Relaxed surfaces of Ba5B3O9F (Pnma)

Miller indices refer to the conventional cell with roughly a = 7.6 Å, b = 14.8 Å, c = 10.3 Å. A slab's termination, or an adsorbate's site, needn't be the most stable one. Unless it was free, the lattice is the bulk crystal's, which may come from another functional.

A (221) slab (48 B, 80 Ba, 16 F and 144 O atoms), relaxed in r2SCAN with the first 134 atoms held:
288
Lattice="16.6841 0 0 -3.4934 21.697 0 0 0 30.0457" pbc="T T F"
Ba 4.209 4.781 12.139
O 3.214 2.292 12.192
O 10.028 15 12.183
O 8.591 7.332 12.278
O 1.859 13.587 12.294
Ba -2.462 21.093 12.258
O 6.557 3 12.377
O 14.714 4.051 12.409
B 12.413 18.514 12.353
O 3.717 20.345 12.474
O 8.403 9.712 12.596
B 9.567 13.755 12.584
O 7.076 20.989 12.646
O 0.892 2.048 12.704
O 14.153 6.336 12.805
O 12.406 17.198 12.8
Ba 12.525 2.327 13
B 8.864 8.472 13.014
O 6.845 16.084 12.968
Ba 5.906 18.608 13.024
O 1.468 10.3 13.128
Ba 4.302 14.806 13.101
O 11.874 19.519 13.125
B 14.159 5.013 13.227
F 13.022 12.065 13.23
F 14.769 0.934 13.323
Ba 8.723 1.12 13.331
O -0.112 8.51 13.347
B 0.162 9.868 13.289
Ba 6.977 11.919 13.347
O -0.855 10.8 13.395
O 0.855 18.559 13.427
Ba 11.454 6.543 13.491
F 5.408 6.729 13.499
Ba 9.707 17.44 13.475
B -0.162 19.492 13.533
O 0.112 20.85 13.475
B 6.018 2.65 13.595
F 3.662 17.295 13.592
O 4.81 9.841 13.697
Ba 12.382 14.554 13.721
O -1.468 19.06 13.694
Ba 7.653 5.335 13.822
Ba 10.778 10.752 13.798
B 7.82 20.888 13.808
O 9.839 13.276 13.854
O 6.025 1.327 14.017
O 4.278 12.161 14.022
O 2.602 5.614 14.118
O 9.608 8.37 14.176
B 7.117 15.605 14.238
O 8.281 19.648 14.226
O 12.968 9.014 14.347
O 5.463 3.612 14.413
O 13.621 4.663 14.445
O 11.586 0.331 14.544
B 4.271 10.846 14.468
O -1.859 15.772 14.528
O 0.279 5.37 14.63
Ba 2.462 8.267 14.564
O 6.656 14.36 14.639
Ba 15.969 2.882 14.683
Ba 3.292 1.54 14.77
B 1.584 4.927 14.757
Ba 1.546 12.437 14.754
Ba 2.555 20.35 14.849
O 8.823 3.195 14.933
O 7.861 16.378 15.112
Ba 10.635 20.92 15.197
Ba 15.138 7.136 15.292
B -1.584 14.646 15.289
Ba 13.392 18.034 15.276
O 10.028 5.213 15.407
O -0.279 14.203 15.416
Ba 0.715 16.691 15.362
O 1.859 3.801 15.518
Ba 14.222 11.306 15.482
O 5.098 19.243 15.501
B 12.413 8.727 15.577
O 3.064 14.91 15.601
O 11.221 15.962 15.633
O 3.717 10.559 15.698
B 9.567 3.968 15.808
O 4.91 21.622 15.82
O 7.076 11.203 15.869
O 14.083 13.959 15.928
O 12.406 7.412 16.024
O 10.659 18.247 16.029
O 6.845 6.298 16.192
Ba 5.906 8.821 16.247
Ba 9.031 14.238 16.223
B 5.37 20.382 16.237
Ba 4.302 5.019 16.325
O 11.874 9.732 16.348
O 1.468 0.513 16.351
B 0.162 0.082 16.513
F 13.022 2.278 16.454
F 11.276 12.844 16.547
B 10.666 16.923 16.451
O 15.829 1.014 16.618
Ba 6.977 2.133 16.571
Ba 5.23 13.031 16.555
O 13.078 20.42 16.571
Ba 9.707 7.654 16.699
O 0.855 8.773 16.651
O 0.112 11.063 16.699
Ba 7.961 18.453 16.715
F 1.915 18.639 16.722
F 3.662 7.508 16.815
B -0.162 9.705 16.757
B 2.525 14.561 16.818
O 4.81 0.054 16.921
Ba 12.382 4.767 16.944
O -1.468 9.273 16.918
Ba 10.778 0.965 17.022
B 7.82 11.101 17.032
Ba 4.159 17.246 17.046
O 9.839 3.489 17.077
O 4.278 2.375 17.245
O 2.531 13.237 17.241
O -0.892 17.525 17.342
O 8.281 9.861 17.449
O 6.114 20.281 17.4
B 7.117 5.818 17.461
O 1.97 15.522 17.637
O 9.474 20.925 17.571
B 4.271 1.059 17.692
O 10.127 16.573 17.669
O 14.825 5.986 17.752
O 8.093 12.241 17.768
Ba -1.032 20.177 17.788
O 6.656 4.573 17.863
Ba 12.476 14.792 17.907
O 13.47 17.281 17.854
O 0.311 6.848 8.213
O 1.613 13.665 8.486
Ba 1.905 5.022 8.844
Ba 0.074 15.518 8.849
F 7.643 4.886 8.982
O 3.352 12.13 9.011
B 2.015 12.446 8.998
Ba 4.18 14.446 9.046
Ba -2.485 18.884 9.004
O 11.123 1.755 9.135
B -0.579 6.43 9.172
O 9.096 16.924 9.172
O 8.927 19.393 9.244
O 6.822 12.953 9.337
O 13.183 3.067 9.441
O -1.936 13.839 9.409
O -0.665 5.064 9.472
O 10.264 9.101 9.519
Ba 0.84 9.037 9.562
O -2.586 16.164 9.575
B 12.36 1.989 9.685
Ba 8.745 2.696 9.657
O 1.139 11.59 9.67
Ba 9.159 6.753 9.79
O -0.144 18.122 9.779
B 9.166 18.156 9.767
Ba 7.096 21.034 9.933
O 15.462 7.326 10.019
B 14.028 14.839 9.997
F 12.781 21.692 10.036
Ba 13.182 5.503 10.08
Ba 8.696 11.064 10.073
B 0.144 19.475 10.08
O 10.333 4.683 10.193
F 14.824 10.616 10.237
Ba 12.831 12.083 10.237
O 1.404 19.947 10.151
Ba 11.391 16.341 10.343
O -0.969 20.294 10.293
O 4.497 6.682 10.408
B 6.122 12.441 10.389
Ba 15.556 2.557 10.478
B 3.359 7.435 10.545
B 11.179 8.992 10.544
F 5.191 16.382 10.529
O 12.857 1.058 10.643
O 2.118 6.79 10.584
Ba 7.567 15.28 10.597
O 4.992 19.59 10.643
O 3.383 8.798 10.684
O 7.929 0.249 10.805
O 6.228 11.101 10.794
O 11.722 7.774 10.909
O 2.53 15.424 10.897
O 1.601 3.653 11.041
Ba 10.589 20.6 10.957
O 13.194 14.503 11.072
O 9.677 18.146 11.098
O 12.921 18.785 11.093
O 11.548 10.158 11.248
O 5.37 13.29 11.196
Ba 2.754 18.056 11.226
B 4.379 20.638 11.268
B 10.695 4.063 11.368
Ba 3.395 11.29 11.447
Ba -0.434 12.532 11.397
O 0.222 15.098 11.409
Ba 5.154 0.419 11.515
B 1.558 14.713 11.544
Ba 5.9 8.561 11.695
O 8.887 12.971 11.679
O 10.029 2.969 11.861
B 1.899 2.656 11.97
O 11.789 4.558 12.037
Ba 14.111 8.833 11.978
Ba 0.165 5.936 12.072
Ba -1.444 16.948 12.095
Ba 1.444 2.625 17.951
Ba -0.165 13.637 17.974
O 4.896 15.015 18.009
Ba 2.573 10.741 18.068
B -1.899 16.917 18.075
O 6.655 16.604 18.185
O 7.797 6.603 18.367
Ba 10.784 11.012 18.351
B 15.126 4.86 18.501
Ba 11.53 19.154 18.531
O -0.222 4.475 18.637
Ba 0.434 7.041 18.649
Ba 13.289 8.283 18.599
B 5.99 15.51 18.678
Ba 13.93 1.517 18.82
O 11.314 6.283 18.849
O 5.136 9.415 18.798
B 8.812 20.632 18.778
O 7.007 1.428 18.948
O 3.763 0.788 18.953
O 3.49 5.07 18.974
O -1.601 15.92 19.005
O 14.154 4.149 19.149
O 4.963 11.799 19.136
Ba 2.601 20.67 19.089
O 8.755 19.324 19.24
O 10.456 8.472 19.252
Ba 9.117 4.293 19.448
O 13.301 10.775 19.362
O 3.827 18.515 19.402
O 8.199 21.681 19.402
F 11.493 3.191 19.517
B 5.506 10.581 19.502
B 13.325 12.138 19.501
O 14.567 12.783 19.461
O 12.187 12.891 19.638
Ba 1.128 17.017 19.568
Ba 5.293 3.233 19.703
B 10.562 7.132 19.657
Ba 3.853 7.491 19.809
F 1.86 8.957 19.809
O -2.525 20.976 19.752
O 6.352 14.89 19.852
O 11.786 21.323 19.895
B 16.54 0.098 19.966
B 2.656 4.734 20.049
Ba 7.988 8.509 19.972
O 1.222 12.247 20.027
Ba 3.503 14.07 19.965
F 0.41 19.578 20.01
Ba 6.095 20.236 20.112
B 7.518 1.417 20.278
O 0.144 1.451 20.266
Ba 7.525 12.82 20.256
O -1.139 7.983 20.375
Ba 7.939 16.877 20.389
B 4.324 17.584 20.36
O 2.586 3.409 20.471
Ba -0.84 10.536 20.483
O 6.42 10.472 20.527
O 1.936 5.734 20.636
O 0.665 14.509 20.574
O 3.502 16.507 20.605
O 9.862 6.62 20.708
O 7.757 0.18 20.802
O 7.588 2.649 20.874
B 0.579 13.143 20.874
O 5.561 17.818 20.911
Ba 2.485 0.689 21.042
Ba 12.504 5.127 21
B 14.669 7.127 21.047
O 13.332 7.444 21.035
F 9.041 14.687 21.064
Ba -0.074 4.055 21.196
Ba -1.905 14.551 21.202
O 15.072 5.909 21.56
O -0.311 12.725 21.833

A (130) slab (36 B, 60 Ba, 12 F and 108 O atoms), relaxed in r2SCAN with the first 100 atoms held:
216
Lattice="10.3039 0 0 0 27.288 0 0 0 29.7701" pbc="T T F"
O 6.232 11.7 12.118
F 7.579 3.724 12.205
O 1.472 12.945 12.226
Ba 2.55 27.184 12.216
O 0.522 3.623 12.27
Ba 3.852 20.714 12.345
Ba 6.452 7.023 12.376
O 4.072 24.974 12.358
O 9.616 11.922 12.518
B 9.684 24.853 12.487
O 7.735 16.63 12.683
B 9.124 16.618 12.691
Ba 4.935 16.674 12.654
O 0.688 25.248 12.724
B 1.179 2.605 12.929
O 2.569 2.593 12.937
O 9.616 21.263 12.896
Ba 5.368 2.549 12.966
O 0.688 7.301 13.102
B 0.62 21.658 13.132
Ba 3.852 12.201 13.244
O 9.782 15.6 13.35
O 6.232 21.537 13.262
Ba 6.452 25.797 13.275
O 8.832 6.278 13.393
F 2.725 15.499 13.415
Ba 7.754 19.327 13.404
O 4.072 7.523 13.502
O 8.832 24.564 13.538
O 0.466 1.617 13.569
Ba 2.602 5.352 13.618
B 9.684 7.355 13.559
B 4.532 8.664 14.135
Ba 7.754 10.667 14.077
O 5.618 14.402 14.126
O 9.224 8.496 14.193
O 3.68 18.743 14.157
O 4.63 0.419 14.345
F 7.877 0.52 14.28
O 3.68 9.741 14.302
Ba 2.602 23.98 14.291
Ba 1.3 17.51 14.42
O 1.08 21.77 14.433
Ba 9.004 3.819 14.451
O 5.84 8.718 14.593
B 5.772 21.649 14.562
Ba 0.217 13.47 14.729
B 6.331 13.414 14.766
O 7.721 13.426 14.758
O 4.464 22.044 14.799
O 5.84 18.059 14.971
Ba 10.087 26.633 15.041
O 2.583 26.677 15.012
B 3.973 26.689 15.004
O 4.464 4.097 15.177
B 4.532 18.455 15.208
Ba 1.3 8.997 15.319
O 9.224 18.333 15.337
O 5.674 12.396 15.425
Ba 9.004 22.593 15.35
O 6.624 3.074 15.468
F 2.427 12.296 15.49
Ba 7.702 16.123 15.479
B 5.772 4.151 15.635
O 1.08 4.319 15.577
O 6.624 21.36 15.614
O 4.686 25.701 15.644
Ba 2.55 2.148 15.694
B 0.62 5.46 16.211
Ba 7.702 7.463 16.152
O 9.838 11.198 16.201
O 1.472 15.54 16.232
O 6.232 5.293 16.268
O 1.472 6.538 16.377
Ba 2.55 20.776 16.366
O 0.522 24.503 16.42
F 7.579 24.604 16.355
Ba 6.452 0.615 16.526
Ba 3.852 14.306 16.495
O 4.072 18.566 16.508
B 9.684 18.445 16.638
O 9.616 5.514 16.668
O 7.735 10.222 16.833
B 9.124 10.21 16.841
Ba 4.935 10.266 16.805
O 0.688 18.84 16.874
O 9.616 14.855 17.046
Ba 5.368 23.429 17.116
B 1.179 23.486 17.08
O 2.569 23.474 17.087
O 0.688 0.893 17.252
B 0.62 15.251 17.283
Ba 3.852 5.793 17.394
O 6.232 15.13 17.412
Ba 6.452 19.389 17.425
O 9.782 9.192 17.5
O 8.832 27.158 17.544
F 2.725 9.092 17.565
Ba 7.754 12.92 17.554
O 4.072 1.115 17.652
O 1.563 1.575 8.24
O 9.852 24.192 8.217
Ba 3.373 27.111 8.475
B 9.036 23.174 8.631
O 7.643 23.306 8.564
Ba 5.179 22.917 8.728
O 5.8 0.002 9.005
O 9.598 0.916 9.001
Ba 8.13 26.024 9.043
B 0.632 1.141 9.153
O 0.718 13.563 9.214
Ba 3.877 18.781 9.23
F 2.857 21.256 9.325
O 9.578 22.114 9.368
B 9.694 13.752 9.521
O 8.768 12.749 9.584
Ba 2.719 12.159 9.689
O 3.705 16.413 9.833
F 10.207 8.106 10.026
O 9.306 15.048 9.966
Ba 7.813 17.024 10.022
O 5.687 20.815 10.002
O 3.596 24.928 9.974
Ba 2.712 3.161 10.235
B 4.498 15.314 10.165
Ba 1.175 23.782 10.193
B 5.639 0.509 10.274
Ba 8.903 10.373 10.338
O 5.858 15.52 10.353
O 1.157 0.936 10.454
O 3.893 14.148 10.548
O 4.408 1.123 10.579
O 4.56 6.922 10.553
B 6.409 19.799 10.586
Ba 0.106 20.068 10.611
O 7.772 19.766 10.669
O 2.457 5.78 10.824
O 5.721 24.218 10.828
B 3.886 5.827 10.936
Ba 10.202 5.847 11.044
O 4.451 10.478 11.121
Ba 1.417 15.355 11.082
O 5.672 18.747 11.126
B 4.46 24.717 11.063
F 2.362 18.808 11.193
O 9.192 24.846 11.194
O 6.61 0.393 11.257
O 1.053 10.813 11.253
Ba 7.726 22.588 11.311
Ba 2.672 8.577 11.404
Ba 8.991 1.507 11.472
O 6.676 9.463 11.48
B 5.773 10.518 11.53
O 4.464 4.734 11.579
Ba 7.608 13.818 11.787
B 0.604 11.894 12.003
O 9.808 17.639 12.046
O 1.47 21.894 12.069
O 8.834 18.209 17.701
O 0.495 22.464 17.724
B 9.7 0.921 17.767
Ba 2.696 26.286 17.984
B 4.531 2.298 18.24
O 5.839 8.081 18.191
O 3.628 3.352 18.29
Ba 1.313 11.309 18.298
Ba 7.632 4.238 18.366
O 9.251 2.003 18.517
O 3.693 12.422 18.513
Ba 2.578 17.515 18.459
O 5.853 2.338 18.65
O 1.112 15.257 18.576
F 7.941 21.296 18.577
O 4.632 21.357 18.644
Ba 0.101 6.969 18.726
B 5.844 15.386 18.707
Ba 8.887 24.748 18.688
B 6.417 6.989 18.834
O 7.846 7.036 18.946
O 4.582 15.885 18.942
O 2.532 20.337 19.101
O 5.743 5.894 19.217
O 5.896 11.693 19.191
Ba 10.198 20.036 19.159
B 3.895 20.305 19.184
O 6.411 25.956 19.223
O 9.147 11.879 19.316
Ba 1.401 2.442 19.432
O 4.446 24.583 19.417
Ba 7.592 9.654 19.535
B 4.665 12.307 19.496
Ba 9.128 16.322 19.577
B 5.806 24.79 19.605
F 0.097 4.709 19.744
Ba 2.491 23.08 19.748
O 6.707 15.176 19.796
O 4.617 19.289 19.768
O 0.998 25.055 19.804
O 6.599 23.69 19.937
Ba 7.585 0.656 20.081
O 1.536 0.067 20.186
B 0.61 26.351 20.249
O 0.726 17.989 20.402
F 7.447 18.847 20.445
Ba 6.427 21.323 20.54
B 9.672 11.675 20.617
O 9.586 26.54 20.556
Ba 2.174 14.079 20.727
O 0.706 11.9 20.769
O 4.504 12.813 20.765
Ba 5.125 17.186 21.043
B 1.268 16.929 21.139
O 2.661 16.797 21.206
Ba 6.931 12.992 21.295
O 8.741 11.24 21.53
O 0.452 15.911 21.553

A (210) slab (36 B, 60 Ba, 12 F and 108 O atoms), relaxed in r2SCAN with the first 88 atoms held:
216
Lattice="10.3039 0 0 0 30.6363 0 0 0 27.5943" pbc="T T F"
O 9.224 7.177 11.597
O 6.232 22.495 11.597
Ba 2.55 13.684 11.732
Ba 2.602 29.002 11.732
F 7.877 11.528 11.795
F 7.579 26.846 11.795
O 4.63 11.498 11.911
O 0.522 26.816 11.911
O 9.782 3.82 11.986
O 5.674 19.138 11.986
F 2.725 3.79 12.102
F 2.427 19.108 12.102
Ba 7.702 1.634 12.166
Ba 7.754 16.953 12.166
O 4.072 8.141 12.301
O 1.08 23.46 12.301
O 0.688 8.591 12.384
Ba 6.452 9.368 12.418
O 4.464 23.909 12.384
Ba 9.004 24.686 12.418
B 9.684 8.14 12.478
B 5.772 23.458 12.478
O 1.472 1.106 12.958
O 3.68 16.424 12.958
O 2.583 11.193 13.099
B 3.973 11.196 13.086
B 1.179 26.514 13.086
O 2.569 26.511 13.099
Ba 7.702 5.647 13.198
Ba 10.087 11.179 13.15
Ba 7.754 20.965 13.198
Ba 5.368 26.498 13.15
O 5.618 3.464 13.368
O 8.832 8.639 13.447
Ba 6.452 13.12 13.383
O 9.838 18.782 13.368
O 6.624 23.958 13.447
Ba 9.004 28.438 13.383
B 0.62 0.201 13.566
B 4.532 15.519 13.566
O 6.232 0.117 13.722
O 0.688 13.816 13.729
O 9.224 15.435 13.722
O 4.464 29.134 13.729
O 9.616 0.551 13.866
O 4.072 14.25 13.873
O 5.84 15.869 13.866
O 1.08 29.568 13.873
B 9.684 14.166 14.029
B 5.772 29.484 14.029
O 1.472 5.728 14.147
O 3.68 21.046 14.147
Ba 3.852 1.247 14.211
O 4.686 10.903 14.226
Ba 1.3 16.566 14.211
O 0.466 26.221 14.226
Ba 0.217 3.187 14.444
Ba 2.602 8.72 14.396
Ba 4.935 18.506 14.444
Ba 2.55 24.038 14.396
B 6.331 3.171 14.509
O 7.721 3.174 14.495
O 7.735 18.493 14.495
B 9.124 18.489 14.509
O 8.832 13.261 14.636
O 6.624 28.579 14.636
B 0.62 6.227 15.116
B 4.532 21.545 15.116
Ba 3.852 4.999 15.177
O 9.616 5.776 15.21
Ba 1.3 20.317 15.177
O 5.84 21.094 15.21
O 6.232 6.226 15.294
O 9.224 21.544 15.294
Ba 2.602 12.733 15.429
Ba 2.55 28.051 15.429
F 7.579 10.577 15.492
F 7.877 25.895 15.492
O 0.522 10.547 15.608
O 4.63 25.865 15.608
O 5.674 2.869 15.683
O 9.782 18.187 15.683
F 2.427 2.839 15.799
F 2.725 18.157 15.799
Ba 7.754 0.683 15.863
Ba 7.702 16.001 15.863
O 1.08 7.19 15.997
O 4.072 22.508 15.997
O 6.893 8.492 8.053
O 8.562 23.81 8.053
F 7.437 12.616 8.205
Ba 2.297 14.639 8.216
F 8.018 27.934 8.205
Ba 2.855 29.958 8.216
O 0.312 12.786 8.403
O 4.84 28.105 8.403
Ba 8.805 10.548 8.635
Ba 6.65 25.866 8.635
B 6.092 9.208 8.908
O 4.75 9.476 8.875
B 9.364 24.526 8.908
O 0.402 24.794 8.875
B 1.102 12.079 9.286
O 2.483 12.308 9.343
B 4.05 27.397 9.286
O 2.669 27.626 9.343
O 3.518 1.791 9.468
Ba 7.788 6.594 9.54
Ba 5.242 12.032 9.481
O 1.634 17.11 9.468
Ba 7.668 21.912 9.54
Ba 10.213 27.35 9.481
Ba 8.684 14.377 9.642
Ba 6.772 29.695 9.642
O 9.85 4.706 9.784
O 5.606 20.024 9.784
O 6.816 9.859 9.95
O 4.346 14.777 9.853
O 8.64 25.178 9.95
O 0.806 30.096 9.853
O 9.194 0.914 10.068
B 4.496 1.037 10.068
O 6.262 16.232 10.068
B 0.656 16.355 10.068
O 0.545 11.153 10.154
O 0.895 14.985 10.246
O 4.607 26.471 10.154
O 4.257 30.304 10.246
B 5.661 15.029 10.282
B 9.795 30.347 10.282
O 5.734 1.504 10.414
O 9.722 16.823 10.414
Ba 1.133 2.266 10.517
Ba 2.72 9.566 10.542
Ba 4.019 17.584 10.517
Ba 2.432 24.884 10.542
O 3.661 6.453 10.645
O 1.491 21.771 10.645
Ba 4.973 4.064 10.846
O 7.715 4.245 10.842
B 9.107 4.235 10.826
Ba 0.178 19.382 10.846
B 6.349 19.554 10.826
O 7.741 19.563 10.842
O 6.388 14.027 10.919
O 9.068 29.345 10.919
O 5.888 6.764 11.483
B 4.533 7.113 11.464
O 9.568 22.083 11.483
B 0.619 22.431 11.464
Ba 1.293 5.945 11.561
Ba 3.859 21.264 11.561
Ba 9.011 8.422 16.033
Ba 6.445 23.74 16.033
B 5.771 7.254 16.13
O 4.416 7.603 16.111
B 9.684 22.572 16.13
O 0.736 22.921 16.111
O 3.916 0.34 16.675
Ba 5.33 10.303 16.748
O 1.236 15.658 16.675
Ba 10.125 25.621 16.748
B 1.197 10.132 16.768
O 2.589 10.122 16.752
O 2.563 25.44 16.752
B 3.955 25.45 16.768
O 6.643 7.914 16.949
O 8.813 23.232 16.949
Ba 7.584 4.801 17.052
Ba 9.171 12.101 17.078
Ba 7.872 20.119 17.052
Ba 6.285 27.419 17.078
O 4.57 12.862 17.181
O 0.582 28.181 17.181
B 0.509 14.656 17.312
O 6.047 14.7 17.348
B 4.643 29.974 17.312
O 9.409 30.018 17.348
O 9.759 3.214 17.441
O 5.697 18.532 17.441
B 5.808 13.33 17.526
O 1.11 13.453 17.526
B 9.648 28.648 17.526
O 4.042 28.771 17.526
O 3.488 4.508 17.645
O 1.664 19.826 17.645
O 9.498 14.908 17.741
O 5.958 30.226 17.741
O 0.454 9.661 17.81
O 4.698 24.979 17.81
Ba 3.532 15.308 17.953
Ba 1.62 30.626 17.953
Ba 5.062 2.335 18.113
Ba 2.516 7.773 18.054
O 6.786 12.575 18.127
Ba 0.09 17.653 18.113
Ba 2.636 23.091 18.054
O 8.67 27.894 18.127
O 7.821 2.059 18.251
B 9.202 2.288 18.308
O 7.635 17.377 18.251
B 6.254 17.606 18.308
O 5.553 4.891 18.72
B 4.212 5.159 18.687
O 9.902 20.209 18.72
B 0.94 20.477 18.687
Ba 1.499 3.819 18.96
Ba 3.653 19.137 18.96
O 9.992 1.58 19.191
O 5.464 16.899 19.191
F 2.866 1.751 19.39
Ba 7.449 15.046 19.378
F 2.285 17.069 19.39
Ba 8.007 30.364 19.378
O 3.41 5.875 19.541
O 1.741 21.193 19.541

A (021) slab (24 B, 40 Ba, 8 F and 72 O atoms), relaxed in r2SCAN with the first 60 atoms held:
144
Lattice="7.6344 0 0 0 25.392 0 0 0 28.6972" pbc="T T F"
Ba 5.754 0.172 12.031
Ba 5.697 6.424 12.165
B 5.945 22.42 12.155
O 5.915 18.179 12.425
O 4.733 22.954 12.538
O 0.702 6.301 12.63
O 7.123 22.999 12.571
B 1.516 5.186 12.721
Ba 5.439 10.506 12.717
Ba 3.62 14.004 12.682
Ba 7.437 13.962 12.652
O 5.505 15.829 12.663
B 6.119 3.481 12.966
O 2.129 18.23 13.025
Ba 0.197 20.098 13.035
Ba 4.014 20.055 13.005
Ba 2.195 23.553 12.97
O 6.932 2.366 13.057
O 0.512 11.06 13.116
O 2.902 11.105 13.149
O 1.719 15.88 13.262
Ba 1.937 2.243 13.522
B 1.689 11.639 13.533
Ba 1.88 8.495 13.656
B 1.516 17.184 13.691
O 2.129 4.886 13.925
O 4.519 8.093 13.92
O 5.915 4.301 14.066
O 1.675 12.766 14.344
F 0.796 25.347 14.262
F 4.613 0.197 14.435
O 5.492 12.778 14.353
O 2.098 21.243 14.631
O 0.702 17.452 14.777
O 5.946 20.658 14.772
B 5.333 8.361 15.006
Ba 5.697 17.049 15.041
B 5.506 13.906 15.165
Ba 5.754 23.301 15.175
O 5.536 9.664 15.435
O 6.719 14.439 15.548
O 4.329 14.484 15.581
O 3.115 23.178 15.64
Ba 6.012 1.991 15.727
Ba 4.014 5.447 15.662
Ba 0.197 5.489 15.692
O 5.946 7.314 15.673
B 2.301 22.063 15.731
O 1.688 9.716 16.034
Ba 7.437 11.541 16.015
Ba 3.62 11.583 16.045
Ba 1.622 15.039 15.98
B 5.333 20.359 15.976
O 3.306 2.545 16.126
O 4.519 19.243 16.067
O 0.915 2.591 16.159
O 2.098 7.366 16.272
B 2.128 3.124 16.543
Ba 1.88 19.121 16.532
Ba 1.937 25.372 16.666
F 5.655 17.02 8.075
O 4.077 25.295 8.563
O 5.185 4.462 8.745
O 3.094 13.243 8.897
Ba 5.775 8.815 9.04
Ba 5.53 14.641 9.012
B 5.28 0.025 9.153
B 5.438 5.699 9.225
O 6.852 11.24 9.327
O 6.77 6.138 9.457
O 5.778 1.235 9.614
O 4.424 6.586 9.643
O 5.957 24.25 9.601
Ba 3.812 22.982 9.69
Ba 3.684 2.665 9.799
Ba 5.857 18.833 9.753
Ba 0.15 22.565 9.837
B 2.698 14.087 9.867
Ba 7.303 3.217 9.998
Ba 1.679 6.549 10.08
B 5.758 11.606 10.077
O 0.834 19.69 10.081
O 4.657 10.735 10.159
Ba 1.877 11.245 10.227
O 3.426 15.252 10.158
O 3.255 19.451 10.227
O 1.422 1.384 10.387
B 2.089 20.138 10.469
O 1.761 24.36 10.472
Ba 1.788 17.076 10.668
B 2.099 0.282 10.795
O 1.671 13.783 10.778
O 6.776 16.611 10.806
O 5.754 12.728 10.909
F 2.316 8.718 10.99
O 2.137 21.328 11.222
F 6.73 8.64 11.346
O 5.955 21.336 11.28
O 1.749 4.416 11.587
O 3.172 0.452 11.685
O 5.47 3.748 11.772
B 6.064 16.86 11.966
B 2.247 8.684 16.732
O 1.653 21.796 16.925
O 6.989 25.092 17.013
O 5.566 21.128 17.11
O 2.138 4.209 17.417
F 2.912 16.904 17.351
O 5.955 4.216 17.475
F 6.134 16.827 17.708
O 1.937 12.817 17.788
O 2.959 8.934 17.892
O 5.488 11.762 17.919
B 5.916 25.262 17.902
Ba 5.605 8.468 18.029
O 5.578 1.184 18.225
B 5.907 5.406 18.229
O 5.24 24.16 18.31
O 7.073 6.093 18.471
O 7.243 10.292 18.539
Ba 5.694 14.299 18.47
O 0.84 14.809 18.538
O 4.651 5.854 18.616
B 1.94 13.939 18.62
Ba 5.496 18.995 18.617
Ba 3.486 22.327 18.699
B 6.515 11.457 18.83
Ba 3.967 2.98 18.86
Ba 2.04 6.711 18.944
Ba 7.502 22.879 18.898
Ba 7.629 2.563 19.007
O 2.14 1.295 19.096
O 0.607 18.958 19.054
O 1.961 24.31 19.083
O 2.953 19.406 19.24
O 3.035 14.305 19.37
B 1.463 0.127 19.544
B 1.62 19.846 19.472
Ba 1.713 10.904 19.685
Ba 1.957 16.729 19.657
O 6.911 12.301 19.8
O 1.368 21.082 19.952
O 0.26 0.249 20.134
F 1.837 8.525 20.622
